Relaxed point defects in Li3Ga4SbTe6 (R3)

Each is one defect in a periodic cell, named by the atoms that it adds and removes. Nearby atoms may have rearranged, and its site needn't be the most stable one. Unless it was free, the lattice is the bulk crystal's, which may come from another functional.

One interstitial Li atom (Ga32Li25Sb8Te48, charge +1), relaxed in r2SCAN:
113
Lattice="11.5658 -6.6775 -7.1746 -11.5658 -6.6775 -7.1746 0 13.355 -7.1746" pbc="T T T"
Ga -0.006 -0.008 -21.284
Sb -0.002 -0.003 -18.655
Ga -0.852 -2.478 -17.971
Ga 2.565 0.5 -17.974
Ga -1.72 1.973 -17.972
Ga -0.003 -6.652 -17.805
Ga -5.756 3.325 -17.808
Ga 5.758 3.321 -17.807
Te -0.845 -2.432 -15.338
Te 2.522 0.482 -15.341
Te -1.683 1.943 -15.34
Sb 0.002 -6.673 -15.154
Te 3.409 -3.835 -15.244
Te -5.024 -1.038 -15.246
Sb -5.777 3.332 -15.157
Sb 5.774 3.335 -15.157
Te 1.611 4.867 -15.244
Ga -0.857 -9.126 -14.42
Ga 2.546 -6.16 -14.394
Ga -1.724 -4.731 -14.388
Li 1.685 -1.927 -14.384
Li -2.509 -0.496 -14.384
Ga -6.607 0.87 -14.397
Ga 4.952 0.871 -14.392
Li 0.825 2.42 -14.385
Ga 8.325 3.815 -14.418
Ga -3.235 3.855 -14.391
Ga -7.475 5.3 -14.421
Ga 4.056 5.285 -14.397
Ga -5.775 -3.346 -14.207
Ga 5.783 -3.33 -14.207
Ga -0.011 6.674 -14.207
Te -0.835 -9.103 -11.785
Te 2.484 -6.176 -11.757
Te -1.686 -4.754 -11.752
Te -6.592 0.936 -11.759
Te 4.955 0.916 -11.754
Te -3.274 3.835 -11.753
Te 8.297 3.827 -11.783
Te 4.104 5.236 -11.761
Te -7.468 5.272 -11.787
Te 3.379 -10.524 -11.66
Te -5.056 -7.701 -11.663
Te -2.386 -0.506 -11.652
Te 9.195 -0.528 -11.662
Te -10.806 2.331 -11.659
Te 0.755 2.316 -11.652
Te -4.141 8.227 -11.661
Te 7.423 8.187 -11.66
Sb -5.78 -3.337 -11.553
Sb 5.78 -3.338 -11.553
Te 1.629 -1.814 -11.65
Sb 0 6.673 -11.553
Li 1.677 -8.592 -10.801
Li -2.526 -7.185 -10.813
Ga -6.622 -5.79 -10.788
Ga 4.909 -5.791 -10.812
Li 0.803 -4.243 -10.785
Ga -3.229 -2.839 -10.802
Ga 8.323 -2.841 -10.787
Ga -7.471 -1.357 -10.811
Ga 4.07 -1.376 -10.803
Li -4.076 1.426 -10.787
Li 7.484 1.404 -10.812
Li -8.28 2.845 -10.802
Li 3.273 2.818 -10.788
Ga -0.845 4.212 -10.804
Li 6.602 5.747 -10.802
Li -4.961 5.779 -10.813
Ga 2.558 7.144 -10.816
Ga -1.704 8.628 -10.787
Ga -0.002 -0.001 -10.65
Te 4.947 -5.777 -8.179
Te -6.623 -5.744 -8.163
Te -3.266 -2.853 -8.16
Te 8.282 -2.866 -8.16
Te -7.479 -1.401 -8.179
Te 4.099 -1.398 -8.161
Te -0.839 4.252 -8.162
Te 2.529 7.172 -8.182
Te -1.664 8.601 -8.161
Te -2.383 -7.178 -8.076
Te 9.216 -7.186 -8.098
Te -10.828 -4.4 -8.091
Te 7.407 1.523 -8.073
Te 3.402 2.833 -8.05
Te -5.028 5.651 -8.076
Te 1.605 11.567 -8.097
Te 0.749 -4.361 -8.047
Sb -0.001 0 -7.989
Te -4.153 1.53 -8.046
Li 3.283 -3.845 -7.257
Li -4.975 -0.919 -7.254
Li 1.691 4.767 -7.253
Li -4.093 -5.262 -7.217
Li 7.471 -5.282 -7.224
Li -8.306 -3.831 -7.223
Ga -0.836 -2.445 -7.23
Li 6.602 -0.916 -7.217
Ga 2.531 0.505 -7.232
Ga -1.702 1.945 -7.23
Li -2.512 6.173 -7.216
Li 0.836 9.102 -7.223
Te -0.829 -2.388 -4.559
Te 2.48 0.481 -4.559
Te -1.654 1.91 -4.558
Te 3.476 -3.923 -4.54
Te -5.134 -1.049 -4.537
Te 1.657 4.965 -4.535
Li 1.808 -2.061 -3.734
Li -2.688 -0.524 -3.731
Li 0.882 2.594 -3.706
Li 0.024 -0.016 -2.772

Ga in place of one Sb atom (Ga33Li24Sb7Te48, charge -2), relaxed in r2SCAN:
112
Lattice="11.5658 -6.6775 -7.1746 -11.5658 -6.6775 -7.1746 0 13.355 -7.1746" pbc="T T T"
Ga 0.003 0.002 -21.164
Ga 0 0 -18.724
Ga -0.748 -2.256 -18.065
Ga 2.327 0.484 -18.061
Ga -1.578 1.778 -18.064
Ga 0.023 -6.641 -17.808
Ga -5.76 3.31 -17.809
Ga 5.744 3.342 -17.808
Te -0.842 -2.435 -15.368
Te 2.529 0.488 -15.363
Te -1.684 1.95 -15.367
Te 3.397 -3.829 -15.248
Te -5.012 -1.018 -15.247
Sb 5.795 3.336 -15.151
Te 1.627 4.856 -15.244
Sb -0.005 -6.683 -15.15
Sb -5.781 3.355 -15.15
Ga -0.795 -9.157 -14.374
Ga 2.531 -6.164 -14.405
Ga -1.691 -4.697 -14.403
Li 1.663 -1.897 -14.408
Li -2.469 -0.486 -14.41
Ga -6.603 0.898 -14.403
Ga 4.914 0.885 -14.402
Li 0.815 2.391 -14.407
Ga -3.22 3.817 -14.403
Ga 8.331 3.889 -14.379
Ga -7.532 5.274 -14.372
Ga 4.081 5.277 -14.402
Ga -5.769 -3.329 -14.217
Ga 5.775 -3.33 -14.217
Ga 0.003 6.668 -14.216
Te -0.871 -9.11 -11.756
Te 2.515 -6.19 -11.759
Te -6.621 0.924 -11.758
Te 8.329 3.801 -11.759
Te -7.452 5.318 -11.755
Te 4.111 5.276 -11.757
Te -5.033 -7.701 -11.651
Te -1.69 -4.748 -11.75
Te 1.627 -1.816 -11.655
Te -2.381 -0.494 -11.659
Te 9.195 -0.504 -11.651
Te 4.961 0.912 -11.747
Te 0.766 2.318 -11.656
Te -3.266 3.844 -11.748
Te -4.154 8.218 -11.651
Te 3.397 -10.528 -11.647
Sb -5.784 -3.336 -11.56
Sb 5.79 -3.339 -11.56
Te -10.818 2.327 -11.65
Sb 0.005 6.685 -11.559
Te 7.425 8.213 -11.649
Li 1.662 -8.617 -10.827
Li -2.508 -7.185 -10.795
Ga -6.616 -5.799 -10.792
Ga 4.946 -5.802 -10.814
Li 0.817 -4.26 -10.807
Ga -3.233 -2.832 -10.82
Ga 8.338 -2.828 -10.792
Ga -7.497 -1.377 -10.812
Ga 4.076 -1.381 -10.815
Li -4.096 1.429 -10.808
Li 7.486 1.423 -10.796
Li 3.289 2.841 -10.807
Li -8.295 2.883 -10.83
Ga -0.837 4.222 -10.817
Li -4.966 5.774 -10.794
Li 6.644 5.753 -10.829
Ga 2.557 7.187 -10.813
Ga -1.715 8.637 -10.793
Ga 0.003 0.002 -10.637
Te -6.633 -5.759 -8.162
Te 4.948 -5.765 -8.175
Te 8.311 -2.864 -8.162
Te -3.264 -2.844 -8.176
Te -7.467 -1.397 -8.175
Te 4.102 -1.403 -8.172
Te -0.832 4.256 -8.172
Te 2.525 7.17 -8.174
Te -1.671 8.628 -8.164
Te -2.384 -7.173 -8.052
Te 9.226 -7.188 -8.091
Te -10.832 -4.39 -8.087
Te 0.763 -4.367 -8.07
Te -4.16 1.529 -8.07
Te 7.411 1.522 -8.052
Te 3.408 2.846 -8.07
Te -5.02 5.659 -8.051
Te 1.617 11.583 -8.087
Sb 0.003 0.002 -7.979
Li -4.107 -5.254 -7.212
Li 7.496 -5.3 -7.207
Li -8.332 -3.833 -7.203
Li 3.283 -3.841 -7.21
Ga -0.832 -2.463 -7.225
Li -4.967 -0.915 -7.211
Li 6.614 -0.929 -7.211
Ga 2.553 0.513 -7.225
Ga -1.714 1.957 -7.224
Li 1.693 4.766 -7.211
Li -2.496 6.194 -7.21
Li 0.848 9.139 -7.206
Te -0.834 -2.417 -4.59
Te 2.516 0.488 -4.59
Te -1.674 1.936 -4.589
Te 3.401 -3.836 -4.481
Te -5.021 -1.02 -4.481
Te 1.63 4.863 -4.48
Li 1.692 -1.922 -3.618
Li -2.507 -0.496 -3.62
Li 0.827 2.426 -3.616

Li in place of one Ga atom (Ga31Li25Sb8Te48, charge -2), relaxed in r2SCAN:
112
Lattice="11.5658 -6.6775 -7.1746 -11.5658 -6.6775 -7.1746 0 13.355 -7.1746" pbc="T T T"
Ga -0.048 -0.032 -21.286
Sb 0.104 0.011 -18.664
Ga -1.726 1.837 -18.051
Ga -0.878 -2.38 -18.048
Li 2.748 0.548 -17.919
Ga 0.003 -6.644 -17.803
Ga -5.788 3.301 -17.817
Te -0.839 -2.426 -15.373
Te -1.691 1.937 -15.382
Te 3.385 -3.808 -15.254
Te -5.024 -1.039 -15.252
Te 2.478 0.524 -15.265
Te 1.598 4.872 -15.256
Sb -5.789 3.334 -15.173
Sb 5.743 3.332 -15.191
Sb 0.001 -6.683 -15.144
Ga -0.821 -9.154 -14.379
Ga 2.55 -6.143 -14.404
Ga -1.699 -4.706 -14.41
Li 1.687 -1.851 -14.369
Li -2.49 -0.493 -14.403
Ga -6.609 0.884 -14.416
Ga 4.822 0.895 -14.361
Li 0.822 2.408 -14.376
Ga -3.243 3.822 -14.415
Ga 8.26 3.865 -14.416
Ga 4.059 5.278 -14.427
Ga -7.511 5.242 -14.33
Ga -5.784 -3.341 -14.205
Ga 5.764 -3.287 -14.23
Ga -0.013 6.668 -14.208
Te -0.878 -9.14 -11.753
Te 2.508 -6.146 -11.765
Te -1.687 -4.745 -11.759
Te -6.619 0.897 -11.774
Te -3.275 3.843 -11.763
Te 8.255 3.787 -11.777
Te -7.412 5.21 -11.789
Te 4.061 5.287 -11.775
Te 3.412 -10.428 -11.69
Te -5.037 -7.723 -11.657
Te -2.39 -0.497 -11.654
Te 9.187 -0.488 -11.66
Te 4.977 0.94 -11.704
Te 7.362 8.174 -11.699
Sb 5.767 -3.302 -11.57
Te 1.615 -1.815 -11.612
Te -10.825 2.339 -11.644
Te 0.755 2.323 -11.639
Te -4.198 8.251 -11.649
Sb -5.791 -3.357 -11.549
Sb -0.031 6.691 -11.549
Li 1.693 -8.599 -10.842
Li -2.511 -7.191 -10.805
Ga -6.621 -5.821 -10.778
Ga 4.944 -5.769 -10.831
Li 0.806 -4.25 -10.787
Ga -3.241 -2.836 -10.81
Ga 8.308 -2.805 -10.807
Ga -7.497 -1.385 -10.809
Ga 4.066 -1.344 -10.803
Li -4.101 1.434 -10.806
Li 7.477 1.408 -10.78
Li 3.274 2.849 -10.789
Li -8.253 2.866 -10.84
Ga -0.852 4.218 -10.813
Li 6.578 5.733 -10.822
Li -4.999 5.776 -10.821
Ga 2.517 7.193 -10.813
Ga -1.766 8.64 -10.811
Ga 5.693 -9.923 -10.695
Ga -0.006 0.009 -10.623
Te -6.654 -5.789 -8.161
Te 4.912 -5.75 -8.19
Te -3.285 -2.852 -8.169
Te 8.3 -2.842 -8.171
Te -7.472 -1.398 -8.176
Te 4.087 -1.397 -8.157
Te -0.857 4.28 -8.167
Te 2.51 7.16 -8.172
Te -1.703 8.639 -8.172
Te -2.397 -7.174 -8.064
Te 9.169 -7.182 -8.082
Te 0.736 -4.361 -8.058
Te 7.407 1.521 -8.054
Te -4.174 1.555 -8.065
Te -5.065 5.704 -8.052
Te 1.601 11.554 -8.054
Te -10.83 -4.402 -8.047
Sb -0.017 0.014 -7.964
Te 3.388 2.846 -8.049
Li 7.448 -5.267 -7.252
Li -4.131 -5.268 -7.203
Li -8.302 -3.83 -7.176
Li 3.256 -3.83 -7.207
Ga -0.853 -2.452 -7.218
Li -4.972 -0.897 -7.213
Li 6.598 -0.92 -7.209
Ga 2.533 0.51 -7.205
Ga -1.73 1.976 -7.22
Li 1.668 4.763 -7.2
Li -2.543 6.207 -7.22
Li 0.811 9.107 -7.207
Te -0.849 -2.412 -4.584
Te 2.506 0.488 -4.571
Te -1.679 1.975 -4.584
Te 3.368 -3.824 -4.476
Te -4.97 -0.936 -4.478
Te 1.615 4.866 -4.468
Li 1.661 -1.913 -3.593
Li -2.477 -0.457 -3.617
Li 0.819 2.426 -3.591
